Relaxed surfaces of CuAsS (Pnma)

Miller indices refer to the conventional cell with roughly a = 11.3 Å, b = 3.8 Å, c = 5.5 Å. A slab's termination, or an adsorbate's site, needn't be the most stable one. Unless it was free, the lattice is the bulk crystal's, which may come from another functional.

A (201) slab with O added as an adsorbate (24 As, 24 Cu, 1 O and 24 S atoms), relaxed in r2SCAN with the first 38 atoms held:
73
Lattice="7.5398 0 0 0 15.6734 0 0 0 25.2203" pbc="T T F"
As 2.188 9.879 5.987
As 7.295 9.925 5.978
Cu 2.821 12.117 6.394
Cu 6.634 12.158 6.394
As 2.846 3.053 6.584
As 6.594 3.052 6.647
S 4.72 13.202 6.802
S 0.961 13.316 6.926
Cu 4.721 15.416 7.095
Cu 0.952 15.487 7.234
S 0.96 6.008 7.334
S 2.855 0.891 7.36
S 6.586 0.884 7.402
S 4.715 6.048 7.377
As 0.978 3.898 8.05
As 4.693 3.926 8.064
S 2.726 9.199 8.094
S 6.722 9.228 8.061
Cu 6.626 6.933 8.193
Cu 2.818 6.91 8.259
Cu 4.724 9.92 8.889
As 4.723 12.334 8.934
As 0.953 12.354 9.01
Cu 0.951 9.96 9.315
Cu 2.838 0.437 9.608
Cu 6.606 0.446 9.651
As 2.843 13.737 9.908
As 6.604 13.739 9.915
Cu 1.019 3.558 10.414
Cu 4.651 3.556 10.423
S 0.965 1.29 10.641
S 4.708 1.289 10.646
As 2.829 6.645 10.641
As 6.614 6.7 10.574
S 6.606 4.505 11.153
S 4.725 9.685 11.225
S 2.834 4.513 11.44
S 0.952 9.693 11.513
As 4.726 7.553 12.019
S 2.85 12.912 12.019
S 6.595 12.913 12.023
As 0.945 7.501 12.085
Cu 2.908 10.644 12.24
Cu 6.539 10.646 12.241
As 0.963 0.46 12.75
As 4.725 0.464 12.757
Cu 0.951 13.753 13.015
Cu 4.718 13.764 13.051
Cu 6.629 4.251 13.402
As 2.835 1.851 13.729
As 6.611 1.855 13.653
Cu 2.9 4.256 13.759
Cu 4.738 7.27 14.385
Cu 0.935 7.271 14.466
S 0.914 4.983 14.564
S 4.86 5.002 14.604
As 2.855 10.295 14.601
As 6.576 10.309 14.603
S 2.851 8.163 15.254
S 6.594 8.193 15.297
S 0.926 13.305 15.261
S 4.705 13.325 15.298
Cu 2.806 14.402 15.517
Cu 6.596 14.443 15.463
S 2.726 0.916 15.819
S 6.519 0.95 15.75
As 0.941 11.142 16.023
As 4.714 11.162 16.072
Cu 0.856 2.125 16.289
Cu 4.561 1.906 16.444
As 0.47 4.376 16.694
As 5.481 4.937 16.92
O 4.98 3.402 17.456

A (201) slab with O added as an adsorbate (24 As, 24 Cu, 1 O and 24 S atoms), relaxed in r2SCAN with the first 38 atoms held:
73
Lattice="7.5398 0 0 0 15.6734 0 0 0 25.2203" pbc="T T F"
As 2.188 9.879 5.987
As 7.295 9.925 5.978
Cu 2.821 12.117 6.394
Cu 6.634 12.158 6.394
As 2.846 3.053 6.584
As 6.594 3.052 6.647
S 4.72 13.202 6.802
S 0.961 13.316 6.926
Cu 4.721 15.416 7.095
Cu 0.952 15.487 7.234
S 0.96 6.008 7.334
S 2.855 0.891 7.36
S 6.586 0.884 7.402
S 4.715 6.048 7.377
As 0.978 3.898 8.05
As 4.693 3.926 8.064
S 2.726 9.199 8.094
S 6.722 9.228 8.061
Cu 6.626 6.933 8.193
Cu 2.818 6.91 8.259
Cu 4.724 9.92 8.889
As 4.723 12.334 8.934
As 0.953 12.354 9.01
Cu 0.951 9.96 9.315
Cu 2.838 0.437 9.608
Cu 6.606 0.446 9.651
As 2.843 13.737 9.908
As 6.604 13.739 9.915
Cu 1.019 3.558 10.414
Cu 4.651 3.556 10.423
S 0.965 1.29 10.641
S 4.708 1.289 10.646
As 2.829 6.645 10.641
As 6.614 6.7 10.574
S 6.606 4.505 11.153
S 4.725 9.685 11.225
S 2.834 4.513 11.44
S 0.952 9.693 11.513
As 4.728 7.555 12.022
S 2.853 12.909 12.021
S 6.594 12.907 12.024
As 0.946 7.502 12.087
Cu 2.908 10.643 12.244
Cu 6.539 10.64 12.249
As 0.963 0.449 12.742
As 4.714 0.453 12.75
Cu 0.954 13.746 13.003
Cu 4.723 13.757 13.049
Cu 6.613 4.221 13.44
As 6.609 1.846 13.637
As 2.837 1.847 13.717
Cu 2.839 4.256 13.713
Cu 4.737 7.313 14.409
S 4.795 5.01 14.542
Cu 0.942 7.29 14.469
S 0.886 4.984 14.575
As 2.866 10.305 14.609
As 6.578 10.302 14.613
S 2.844 8.184 15.307
S 6.603 8.192 15.343
S 0.945 13.341 15.256
S 4.726 13.335 15.301
Cu 2.835 14.408 15.548
Cu 6.606 14.449 15.532
S 2.831 0.94 15.831
S 6.592 0.999 15.776
As 0.948 11.172 16.018
As 4.724 11.172 16.086
Cu 4.705 2.061 16.238
Cu 0.945 2.032 16.25
As 0.787 4.331 16.749
As 4.874 4.362 16.723
O 6.599 4.385 17.181

A (201) slab (24 As, 24 Cu and 24 S atoms), relaxed in r2SCAN with the first 38 atoms held:
72
Lattice="7.5398 0 0 0 15.6734 0 0 0 25.2203" pbc="T T F"
As 2.188 9.879 5.987
As 7.295 9.925 5.978
Cu 2.821 12.117 6.394
Cu 6.634 12.158 6.394
As 2.846 3.053 6.584
As 6.594 3.052 6.647
S 4.72 13.202 6.802
S 0.961 13.316 6.926
Cu 4.721 15.416 7.095
Cu 0.952 15.487 7.234
S 0.96 6.008 7.334
S 2.855 0.891 7.36
S 6.586 0.884 7.402
S 4.715 6.048 7.377
As 0.978 3.898 8.05
As 4.693 3.926 8.064
S 2.726 9.199 8.094
S 6.722 9.228 8.061
Cu 6.626 6.933 8.193
Cu 2.818 6.91 8.259
Cu 4.724 9.92 8.889
As 4.723 12.334 8.934
As 0.953 12.354 9.01
Cu 0.951 9.96 9.315
Cu 2.838 0.437 9.608
Cu 6.606 0.446 9.651
As 2.843 13.737 9.908
As 6.604 13.739 9.915
Cu 1.019 3.558 10.414
Cu 4.651 3.556 10.423
S 0.965 1.29 10.641
S 4.708 1.289 10.646
As 2.829 6.645 10.641
As 6.614 6.7 10.574
S 6.606 4.505 11.153
S 4.725 9.685 11.225
S 2.834 4.513 11.44
S 0.952 9.693 11.513
As 4.729 7.554 12.025
S 2.853 12.913 12.021
S 6.596 12.913 12.026
As 0.945 7.499 12.09
Cu 2.908 10.645 12.242
Cu 6.54 10.644 12.25
As 0.96 0.465 12.753
As 4.719 0.467 12.76
Cu 0.956 13.757 13.016
Cu 4.723 13.767 13.059
Cu 6.607 4.246 13.351
As 6.61 1.849 13.657
As 2.84 1.87 13.733
Cu 2.838 4.283 13.772
Cu 4.742 7.292 14.41
Cu 0.935 7.273 14.473
S 0.84 4.977 14.601
S 4.836 5.003 14.576
As 2.865 10.277 14.6
As 6.579 10.304 14.614
S 2.845 8.156 15.293
S 6.6 8.196 15.334
S 0.972 13.319 15.264
S 4.7 13.315 15.305
Cu 6.605 14.386 15.426
Cu 2.835 14.464 15.573
S 6.593 0.883 15.739
S 2.832 1.004 15.866
As 0.964 11.151 16.016
As 4.71 11.152 16.079
Cu 0.914 2.045 16.275
Cu 4.733 2.079 16.276
As 0.274 4.283 16.686
As 5.381 4.315 16.679
